Relaxed surfaces of InZn9C10N20 (P1)

Miller indices refer to the conventional cell with roughly a = 10.3 Å, b = 10.4 Å, c = 10.3 Å, alpha = 90.9°, beta = 93.0°, gamma = 73.5°. A slab's termination, or an adsorbate's site, needn't be the most stable one. Unless it was free, the lattice is the bulk crystal's, which may come from another functional.

A (1-10) slab (40 C, 4 In, 80 N and 36 Zn atoms), relaxed in r2SCAN with the first 78 atoms held:
160
Lattice="10.3363 0 0 -0.7054 16.5624 0 0 0 25.5782" pbc="T T F"
N 3.038 7.594 10.339
N 8.987 10.935 10.345
N 7.252 4.192 10.37
N 4.644 14.054 10.413
C 0.035 1.166 10.616
C 1.972 8.094 10.649
C 6.161 4.591 10.751
C 7.894 11.271 10.783
Zn 0.946 13.607 10.775
C 3.564 14.512 10.758
Zn 3.655 3.501 10.907
N 0.854 8.539 10.9
N 9.268 1.521 11.017
Zn 7.72 0.201 11.09
N 5.041 4.961 11.09
Zn 5.347 10.156 11.051
N 2.453 14.934 11.051
N -0.121 4.738 11.234
N 6.784 11.581 11.192
N 1.616 11.761 11.193
N 4.115 1.619 11.295
In 9.861 6.862 11.322
Zn 2.639 0.248 11.385
Zn 8.703 3.388 11.448
N 5.88 8.282 11.421
Zn 0.213 10.353 11.389
Zn 4.474 6.826 11.499
Zn 6.132 13.421 11.538
N 7.547 14.88 11.476
C 0.999 4.367 11.591
C 2.715 11.363 11.563
C 5.202 1.275 11.745
C 8.687 14.513 11.736
C 7 7.917 11.759
N 2.077 3.988 11.998
N 3.777 10.926 11.982
N -0.527 14.12 12.028
N 6.271 0.92 12.217
N 8.074 7.531 12.188
N 2.241 0.166 13.396
N 8.285 3.382 13.4
N 0.587 6.977 13.361
N -0.158 10.147 13.374
N 4.014 6.762 13.469
N 5.808 13.385 13.532
C 1.543 1.078 13.815
C 7.516 4.25 13.819
C 9.487 11.06 13.81
C 3.45 7.779 13.853
C 5.149 14.337 13.916
Zn 2.036 3.687 14.05
Zn 3.822 10.56 13.972
C 0.823 6.061 14.137
Zn -0.47 13.763 14.053
Zn 6.308 0.476 14.176
N 0.885 2.041 14.194
N 6.832 5.17 14.219
N 2.874 8.804 14.191
N 8.826 12.017 14.197
N 5.758 10.416 14.331
N 4.516 15.332 14.253
N 3.954 3.652 14.408
Zn 0.875 8.779 14.376
N 1.477 13.739 14.413
N 8.264 0.368 14.531
Zn 2.561 15.443 14.508
Zn 9.273 2.15 14.571
Zn 4.932 5.427 14.592
Zn 6.865 12.054 14.557
In 8.274 7.037 14.691
C 2.107 12.74 14.741
C 4.6 2.69 14.797
N 1.04 5.159 14.938
C 6.096 9.369 14.889
C 8.209 15.959 14.885
N 2.758 11.775 15.109
N 5.269 1.765 15.233
N 8.891 15.015 15.275
In 7.447 15.607 6.902
N 0.188 1.918 7.283
N 7.714 11.532 7.342
N 6.202 5.162 7.379
N 1.807 8.381 7.372
N 3.562 14.96 7.432
C 9.862 2.854 7.582
C 5.573 6.137 7.623
C 1.202 9.37 7.642
C 7.153 12.554 7.647
C 3.03 16.005 7.62
N 3.141 0.542 7.786
N 4.916 7.192 7.847
N 9.176 3.876 7.866
N 0.569 10.426 7.889
N 6.585 13.629 7.903
N -0.5 15.393 7.874
Zn 1.208 0.528 8.095
Zn 4.211 2.068 8.1
N 6.125 2.169 8.226
Zn 7.258 3.812 8.228
Zn 3.009 7.179 8.217
Zn 5.995 8.72 8.248
Zn 1.639 11.991 8.189
Zn -0.078 5.375 8.275
N 1.871 5.449 8.278
Zn 9 10.521 8.272
N 3.58 11.968 8.258
Zn 4.722 13.74 8.32
C 0.038 14.418 8.335
N 7.937 8.665 8.383
C 2.529 4.458 8.58
C 4.258 11.022 8.629
C 6.652 1.156 8.727
C 8.607 7.722 8.758
N 3.217 3.521 8.946
N 0.571 13.43 8.867
N 4.977 10.133 9.067
N 7.189 0.174 9.179
N 9.326 6.82 9.183
N 1.133 0.798 10.234
N 6.438 8.352 15.459
N 0.684 9.049 16.379
N 9.195 2.449 16.583
N 4.876 5.685 16.615
N 6.855 12.488 16.588
N 2.492 15.841 16.553
C -0.381 9.439 16.822
C 3.828 6.211 16.945
C 5.767 12.906 16.939
C 8.154 2.91 17.026
Zn 1.22 5.29 16.966
C 1.456 16.258 17.011
Zn 2.448 8.603 17.079
Zn 3.198 11.814 17.1
Zn 4.221 15.186 17.115
Zn 5.57 1.918 17.246
Zn 0.613 2.033 17.223
N 2.725 6.688 17.192
N 8.849 9.808 17.216
N 4.636 13.301 17.21
Zn 8.455 11.682 17.295
N 1.06 0.097 17.419
N 7.064 3.315 17.406
N 1.845 3.443 17.448
Zn 6.557 5.202 17.399
Zn 7.231 8.468 17.359
In 9.181 15.086 17.407
N 6.123 0.035 17.644
N 3.657 9.983 17.58
C 2.994 3.055 17.786
N 9.673 13.097 17.842
C 8.944 6.253 17.934
N 7.738 6.626 17.864
N 10.072 5.888 18.018
C 4.814 9.691 17.986
C 0.574 12.818 17.96
C 6.541 16.238 18.025
N 4.062 2.668 18.147
N 1.716 12.558 18.104
N 5.908 9.439 18.391
N 7.61 15.889 18.462

A (1-10) slab (40 C, 4 In, 80 N and 36 Zn atoms), relaxed in r2SCAN with the first 75 atoms held:
160
Lattice="10.3363 0 0 -0.7054 16.5624 0 0 0 25.7583" pbc="T T F"
N 0.417 15.318 10.334
N 6.343 5.163 10.505
C 10.022 2.839 10.783
C 1.373 9.419 10.788
C 7.345 12.591 10.792
C 3.28 16.12 10.825
Zn 4.357 2.339 10.944
C 5.684 6.115 10.889
Zn 0.066 5.542 11.026
Zn 1.866 12.028 11.022
Zn 6.137 8.816 11.149
C 0.653 14.402 11.11
N 3.41 0.583 11.164
N 9.361 3.795 11.17
N 5.051 7.11 11.225
N 0.715 10.382 11.167
N 6.662 13.511 11.192
Zn 1.41 0.558 11.348
N 6.293 2.195 11.303
N 2.012 5.517 11.386
N 3.784 11.993 11.381
Zn 7.4 3.832 11.529
Zn 3.096 7.222 11.481
N 8.093 8.709 11.504
Zn 9.103 10.491 11.544
Zn 4.762 13.768 11.564
C 2.642 4.519 11.714
In 8.103 15.378 11.664
C 4.43 11.03 11.77
C 6.631 1.148 11.862
C 8.744 7.737 11.858
N 0.869 13.5 11.911
N 3.293 3.554 12.082
N 9.426 6.793 12.247
N 5.098 10.106 12.205
N 6.96 0.109 12.397
N 1.125 0.789 13.361
N 7.252 4.192 13.534
N 3.038 7.594 13.503
N 8.987 10.935 13.509
N 4.644 14.054 13.577
C 0.035 1.166 13.78
C 1.972 8.094 13.813
C 6.161 4.591 13.915
C 7.894 11.271 13.947
Zn 0.946 13.607 13.939
C 3.564 14.512 13.922
Zn 3.655 3.501 14.071
N 0.854 8.539 14.064
N 9.268 1.521 14.181
Zn 5.347 10.156 14.215
N 2.453 14.934 14.215
Zn 7.72 0.201 14.254
N 5.041 4.961 14.254
N -0.121 4.738 14.398
N 6.784 11.581 14.356
N 1.616 11.761 14.357
Zn 2.639 0.248 14.549
N 4.115 1.619 14.459
In 9.861 6.862 14.486
Zn 8.703 3.388 14.612
N 5.88 8.282 14.585
Zn 0.213 10.353 14.553
N 7.547 14.88 14.64
Zn 4.474 6.826 14.663
C 2.715 11.363 14.727
Zn 6.132 13.421 14.702
C 0.999 4.367 14.755
C 5.202 1.275 14.909
C 7 7.917 14.923
C 8.687 14.513 14.9
N 3.777 10.926 15.146
N 2.077 3.988 15.163
N -0.527 14.12 15.192
N 8.074 7.531 15.352
N 9.513 2.834 7.377
N 0.958 9.369 7.413
N 7.051 12.736 7.446
N 2.792 16.031 7.428
N 5.248 6.065 7.495
C 1.683 16.432 7.538
N 1.186 0.271 7.613
C 8.406 3.121 7.707
C 4.133 6.409 7.718
C -0.169 9.657 7.663
C 5.932 13.044 7.706
N 2.945 6.778 7.914
N 8.971 9.98 7.891
N 4.738 13.374 7.941
N 7.227 3.431 8.013
N -0.302 13.182 8.099
N 2.14 3.51 8.184
Zn 0.691 2.084 8.255
Zn 1.693 5.395 8.251
N 8.157 6.708 8.332
Zn 2.457 8.622 8.33
Zn 7.747 8.6 8.329
N 3.961 10.02 8.292
Zn 8.472 11.816 8.341
Zn 3.577 11.918 8.292
N 6.383 0.112 8.361
Zn 6.021 2.012 8.385
Zn 6.692 5.259 8.447
Zn 4.229 15.211 8.412
In -0.635 15.263 8.44
C 3.245 3.109 8.539
C 0.792 12.787 8.51
C 9.276 6.331 8.653
C 5.051 9.617 8.687
C 6.786 16.26 8.689
N 4.299 2.674 8.961
N 0.019 5.921 9.047
N 1.83 12.372 8.98
N 6.098 9.186 9.139
N 7.831 15.814 9.12
N 0.37 1.923 10.334
N 2.082 8.511 10.383
N 8.126 11.738 10.364
N 3.85 15.108 10.441
N 6.262 0.904 15.387
N 2.255 0.155 16.532
N 0.448 6.95 16.492
N -0.11 10.158 16.543
N 8.305 3.427 16.57
N 3.996 6.698 16.614
N 5.824 13.348 16.703
C 1.537 1.03 16.988
C 3.459 7.713 17.024
C 9.508 11.036 16.994
C 7.558 4.267 17.068
Zn 0.978 8.687 17.084
C 5.141 14.279 17.094
C 0.616 5.947 17.219
Zn 3.838 10.547 17.207
Zn 2.009 3.684 17.291
Zn -0.459 13.764 17.269
Zn 2.546 15.261 17.319
Zn 6.26 0.477 17.418
N 0.862 1.974 17.382
Zn 9.255 1.98 17.414
N 2.897 8.749 17.359
Zn 6.877 11.849 17.365
N 8.814 11.973 17.365
N 4.483 15.267 17.409
N 6.875 5.153 17.546
Zn 4.96 5.258 17.456
N 5.744 10.367 17.616
N 1.442 13.751 17.68
N 8.179 0.455 17.813
N 3.876 3.712 17.8
N 0.733 4.983 17.919
C 2.087 12.698 17.924
C 8.124 15.956 18.003
C 4.507 2.657 18.071
C 6.028 9.219 18.059
N 2.702 11.716 18.192
N 8.742 14.963 18.218
N 5.103 1.669 18.364
In 8.204 7.063 18.457
N 6.219 8.113 18.46

A (111) slab (40 C, 4 In, 80 N and 36 Zn atoms), relaxed in r2SCAN with the first 79 atoms held:
160
Lattice="12.3886 0 0 5.9593 13.5195 0 0 0 25.7914" pbc="T T F"
N 7.608 9.865 10.37
N 1.484 1.793 10.503
N 7.668 4.596 10.47
N 13.582 12.636 10.475
C 7.99 3.464 10.809
N 13.974 7.296 10.762
C 8.038 8.783 10.755
C 1.852 0.686 10.888
Zn 10.374 2.103 10.894
C 14.02 11.576 10.9
Zn 4.221 4.762 11.028
Zn 16.45 10.185 10.961
Zn 10.225 12.804 10.985
N 8.362 2.336 11.099
C 14.253 6.144 11.088
Zn 10.503 7.366 11.054
N 8.485 7.698 11.114
N 8.221 13.106 11.231
N 14.59 5.001 11.338
N 14.487 10.515 11.292
N 5.215 11.741 11.3
N 5.272 0.953 11.363
N 11.482 3.666 11.359
N 5.315 6.379 11.387
Zn 7.275 0.753 11.539
N 11.487 9.038 11.477
Zn 7.179 11.448 11.511
C 17.171 12.873 11.526
Zn 13.465 3.376 11.64
Zn 7.337 6.15 11.643
C 4.878 2.05 11.722
C 4.884 7.482 11.69
N 10.8 0.451 11.845
C 11.092 4.728 11.827
Zn 13.484 8.905 11.816
C 11.039 10.136 11.786
N 4.532 3.154 12.13
N 4.495 8.585 12.059
N 10.642 11.238 12.147
N 10.746 5.805 12.293
N 7.45 11.084 13.498
N 7.392 0.53 13.557
N 13.599 3.158 13.649
N 7.483 5.825 13.628
N 13.735 8.662 13.782
C 7.122 9.966 13.899
C 7.063 4.748 14.033
C 13.122 12.919 13.972
C 0.901 2.043 14.055
N 9.614 2.688 14.124
Zn 4.657 3.342 14.141
Zn 4.689 8.687 14.06
In 10.388 0.447 14.215
C 13.393 7.545 14.15
Zn 10.834 11.488 14.161
Zn 11.011 6.136 14.255
N 6.743 8.874 14.27
N 0.501 0.951 14.419
N 6.619 3.678 14.419
N 12.86 11.787 14.356
N 13.001 6.43 14.465
N 3.583 4.935 14.551
N 9.854 7.702 14.593
N 16.174 10.361 14.636
N 9.596 13.004 14.584
Zn 7.781 2.112 14.709
C 10.149 3.593 14.73
Zn 13.97 4.734 14.794
Zn 7.876 7.348 14.824
Zn 14.151 10.331 14.82
C 4.015 0.609 14.902
C 4.008 6.037 14.861
C 10.212 8.813 14.948
In 7.372 12.664 14.962
N 4.387 7.144 15.217
C 16.977 11.099 15.196
N 4.359 1.725 15.263
N 10.707 4.512 15.336
N 10.531 9.929 15.342
In 10.528 8.82 6.548
N 13.721 5.712 7.364
N 7.562 8.49 7.369
N 13.571 11.271 7.415
N 1.417 0.344 7.469
N 7.703 3.171 7.484
C 13.335 4.609 7.643
C 13.161 10.169 7.623
C 7.27 2.093 7.749
C 7.115 7.423 7.652
N 12.651 9.034 7.736
C 6.946 12.774 7.678
N 12.914 3.462 7.877
N 6.66 6.281 7.915
N 9.643 10.578 7.934
N 6.493 11.615 7.855
N 6.807 0.951 7.989
Zn 10.996 3.425 8.105
N 9.947 5.042 8.209
Zn 4.792 6.187 8.244
Zn 17.023 11.528 8.194
Zn 4.939 0.794 8.304
N 3.69 2.272 8.277
N 3.463 7.597 8.306
Zn 7.717 10.163 8.306
N 15.847 13.041 8.259
Zn 1.661 1.959 8.441
Zn 7.908 4.844 8.4
Zn 13.783 12.868 8.415
C 10.066 11.581 8.46
C 10.256 0.648 8.553
C 4.03 3.39 8.636
In 13.498 7.376 8.599
C 16.214 8.728 8.61
C 10.616 5.934 8.738
N 10.55 1.772 8.919
N 16.516 9.848 8.982
N 10.479 12.593 9.035
N 4.311 4.502 9.053
N 11.275 6.808 9.275
N 5.371 11.84 15.775
N 7.856 1.719 16.684
N 13.88 4.451 16.784
N 7.685 7.153 16.809
N 13.902 9.931 16.779
C 8.263 0.637 17.077
N 7.844 12.644 17.111
C 1.875 3.391 17.242
C 8.032 6.048 17.205
C 14.198 8.81 17.151
Zn 4.305 1.98 17.344
Zn 4.2 7.384 17.286
Zn 10.477 4.626 17.352
Zn 10.441 10.095 17.408
C 8.063 11.484 17.438
N 14.649 13.058 17.416
Zn 7.293 3.384 17.493
N 8.433 4.94 17.528
Zn 13.382 6.165 17.518
N 14.559 7.682 17.462
Zn 16.688 12.634 17.518
N 2.308 2.318 17.647
Zn 7.145 8.826 17.615
Zn 13.385 11.599 17.581
N 8.367 10.327 17.674
N 5.426 3.504 17.779
Zn 1.197 0.774 17.853
N 11.527 6.179 17.917
N 5.271 8.903 17.892
N 11.515 11.654 17.901
N 11.705 0.726 18.026
C 4.942 4.649 17.966
C 11.172 1.868 18.12
C 11.081 7.341 18.099
C 11.044 12.807 18.09
N 10.679 2.94 18.245
N 4.474 5.72 18.184
C 4.766 9.998 18.248
N 4.648 0.371 18.311
N 10.684 8.441 18.317
N 16.672 11.032 18.6
